Relaxed structures: Fm-3m Pt(100) on I-4 Zr3Te(110)

6 cells of Pt(100) on 1 of Zr3Te(110), with [01-1] along [001]; the film is strained by +1.5% and −3.7% in the plane and +1.6% along its normal. The learned potential PET-MAD placed the film on the substrate, for up to three pairs of terminations. DFT then relaxed up to 6 Å on each side of the interface, with the rest of the substrate held and the rest of the film rigid, and the same atoms of each slab alone.

The interface (36 Pt, 8 Te and 24 Zr atoms), relaxed in r2SCAN+rVV10:
68
Lattice="5.649 0 0 2.8245 8.0364 0 0 0 40.32" pbc="T T F"
Te 1.093 1.332 6.853
Te 7.21 6 7.402
Zr 3.91 0.934 7.802
Zr 4.361 6.733 8.144
Zr 5.786 3.671 8.422
Zr 2.803 4.289 9.767
Zr 1.526 1.289 9.896
Zr 6.93 7.059 10.228
Te 4.37 1.967 10.43
Te 4.101 6.625 10.986
Zr 5.863 4.206 11.505
Zr 5.724 0.776 12.758
Zr 2.609 2.53 12.841
Zr 2.609 5.507 13.174
Zr 5.724 7.26 13.256
Zr 5.865 3.852 14.495
Te 4.106 1.44 15.066
Te 4.367 6.077 15.585
Zr 1.289 0.984 15.736
Zr 7.184 6.747 16.042
Zr 2.75 3.769 16.249
Zr 5.605 4.268 17.741
Zr 4.308 1.31 18.018
Zr 4.128 7.067 18.299
Te 1.477 1.943 18.523
Te 6.929 6.619 18.959
Zr 3.115 4.215 19.322
Zr 2.775 0.746 20.936
Zr 5.41 5.462 21.133
Zr 5.488 2.368 21.153
Zr 2.763 7.2 21.394
Zr 2.649 4.075 21.961
Pt 1.35 0.629 23.202
Pt 4.144 0.626 23.241
Pt 6.897 5.994 23.392
Pt 4.129 5.984 23.457
Pt 1.155 3.205 23.713
Pt 4.242 3.219 23.668
Pt 2.693 1.883 25.545
Pt 2.691 7.286 25.508
Pt 5.528 7.289 25.469
Pt 2.694 4.618 25.575
Pt 5.518 4.617 25.634
Pt 5.508 1.846 25.67
Pt 1.295 0.552 27.562
Pt 4.082 0.551 27.564
Pt 1.293 3.243 27.589
Pt 4.091 3.246 27.59
Pt 4.108 5.937 27.558
Pt 6.934 5.935 27.56
Pt 2.694 1.904 29.549
Pt 5.518 1.904 29.549
Pt 2.693 4.583 29.549
Pt 5.518 4.583 29.549
Pt 2.693 7.262 29.549
Pt 5.518 7.262 29.549
Pt 1.282 0.564 31.539
Pt 4.106 0.564 31.539
Pt 1.282 3.243 31.539
Pt 4.106 3.243 31.539
Pt 4.106 5.921 31.539
Pt 6.931 5.921 31.539
Pt 2.694 1.905 33.482
Pt 5.519 1.905 33.482
Pt 2.694 4.584 33.482
Pt 5.519 4.584 33.482
Pt 2.694 7.263 33.482
Pt 5.519 7.263 33.482

The strained slab of Fm-3m Pt(100) alone (36 Pt atoms), relaxed in r2SCAN+rVV10:
36
Lattice="5.649 0 0 2.8245 8.0364 0 0 0 23.04" pbc="T T F"
Pt 1.29 0.557 6.614
Pt 4.114 0.557 6.614
Pt 1.288 3.236 6.614
Pt 4.114 3.236 6.614
Pt 4.114 5.915 6.614
Pt 6.938 5.915 6.614
Pt 2.702 1.896 8.559
Pt 5.526 1.896 8.559
Pt 2.701 4.575 8.559
Pt 5.526 4.575 8.559
Pt 2.702 7.254 8.559
Pt 5.526 7.254 8.559
Pt 1.289 0.556 10.535
Pt 4.114 0.556 10.535
Pt 1.289 3.235 10.535
Pt 4.113 3.235 10.535
Pt 4.113 5.914 10.535
Pt 6.938 5.914 10.535
Pt 2.702 1.895 12.512
Pt 5.526 1.895 12.512
Pt 2.702 4.574 12.512
Pt 5.526 4.574 12.512
Pt 2.702 7.253 12.512
Pt 5.526 7.253 12.512
Pt 1.29 0.555 14.502
Pt 4.114 0.555 14.502
Pt 1.29 3.234 14.502
Pt 4.114 3.234 14.502
Pt 4.114 5.912 14.502
Pt 6.939 5.912 14.502
Pt 2.702 1.897 16.445
Pt 5.527 1.897 16.445
Pt 2.702 4.575 16.445
Pt 5.527 4.575 16.445
Pt 2.702 7.254 16.445
Pt 5.527 7.254 16.445

The interface (36 Pt, 8 Te and 24 Zr atoms), relaxed in r2SCAN+rVV10:
68
Lattice="5.649 0 0 2.8245 8.0364 0 0 0 40.32" pbc="T T F"
Te 4.37 2.056 7.064
Zr 2.596 4.407 7.091
Zr 1.516 1.403 7.278
Zr 7.032 7.237 7.74
Te 4.213 6.648 7.967
Zr 5.861 4.184 8.658
Zr 2.692 2.586 9.845
Zr 5.713 0.875 9.851
Zr 2.622 5.569 10.274
Zr 5.705 7.304 10.408
Zr 5.865 3.852 11.599
Te 4.106 1.44 12.169
Te 4.367 6.077 12.688
Zr 1.289 0.984 12.839
Zr 7.184 6.747 13.145
Zr 2.75 3.769 13.353
Zr 5.574 4.268 14.905
Zr 4.36 1.29 15.112
Zr 4.114 7.053 15.419
Te 1.543 1.96 15.569
Te 6.931 6.596 16.088
Zr 2.988 4.196 16.679
Zr 2.993 0.816 17.926
Zr 5.41 2.615 18.043
Zr 5.327 5.483 18.224
Zr 2.983 7.349 18.246
Zr 3.019 4.021 19.731
Te 1.262 1.388 20.158
Te 6.879 6.621 20.31
Zr 6.033 3.985 21.349
Zr 4.037 1.277 21.438
Zr 4.043 6.762 21.478
Pt 2.392 2.698 23.027
Pt 2.38 5.321 23.028
Pt 2.499 0.028 23.412
Pt 5.215 2.656 23.415
Pt 5.208 5.355 23.419
Pt 8.142 8.019 23.396
Pt 3.835 1.343 25.439
Pt 1.055 1.359 25.378
Pt 3.782 4.007 25.366
Pt 6.708 4.013 25.372
Pt 3.826 6.677 25.424
Pt 6.7 6.666 25.376
Pt 5.258 0.001 27.389
Pt 2.433 2.668 27.394
Pt 5.269 2.68 27.377
Pt 2.429 5.349 27.391
Pt 5.259 5.341 27.378
Pt 5.254 8.016 27.387
Pt 1.022 1.33 29.362
Pt 3.847 1.33 29.362
Pt 3.847 4.009 29.362
Pt 6.671 4.009 29.362
Pt 3.847 6.687 29.362
Pt 6.671 6.687 29.362
Pt 2.435 2.668 31.352
Pt 5.259 2.668 31.352
Pt 2.435 5.347 31.352
Pt 5.259 5.347 31.352
Pt 5.259 8.026 31.352
Pt 8.084 8.026 31.352
Pt 1.023 1.331 33.295
Pt 3.847 1.331 33.295
Pt 3.847 4.01 33.295
Pt 6.672 4.01 33.295
Pt 3.847 6.689 33.295
Pt 6.672 6.689 33.295

The slab of I-4 Zr3Te(110) alone (8 Te and 24 Zr atoms), relaxed in r2SCAN+rVV10:
32
Lattice="5.649 0 0 2.8245 8.0364 0 0 0 28" pbc="T T F"
Te 4.37 2.056 6.932
Zr 2.596 4.407 6.959
Zr 1.516 1.403 7.146
Zr 7.032 7.237 7.608
Te 4.213 6.648 7.834
Zr 5.861 4.184 8.526
Zr 5.713 0.875 9.718
Zr 2.692 2.586 9.713
Zr 2.622 5.569 10.142
Zr 5.705 7.304 10.275
Zr 5.865 3.852 11.467
Te 4.106 1.44 12.037
Te 4.367 6.077 12.556
Zr 1.289 0.984 12.707
Zr 7.184 6.747 13.013
Zr 2.75 3.769 13.221
Zr 5.574 4.268 14.773
Zr 4.36 1.29 14.98
Zr 4.114 7.053 15.286
Te 1.543 1.96 15.437
Te 6.931 6.596 15.956
Zr 3.037 4.204 16.479
Zr 2.868 0.761 17.744
Zr 5.465 2.486 17.886
Zr 5.45 5.471 18.212
Zr 2.879 7.237 18.276
Zr 3.011 3.925 19.478
Te 1.43 1.437 20.233
Zr 4.226 0.926 20.438
Zr 4.339 6.612 20.803
Zr 5.492 3.725 20.925
Te 7.197 6.089 21.004
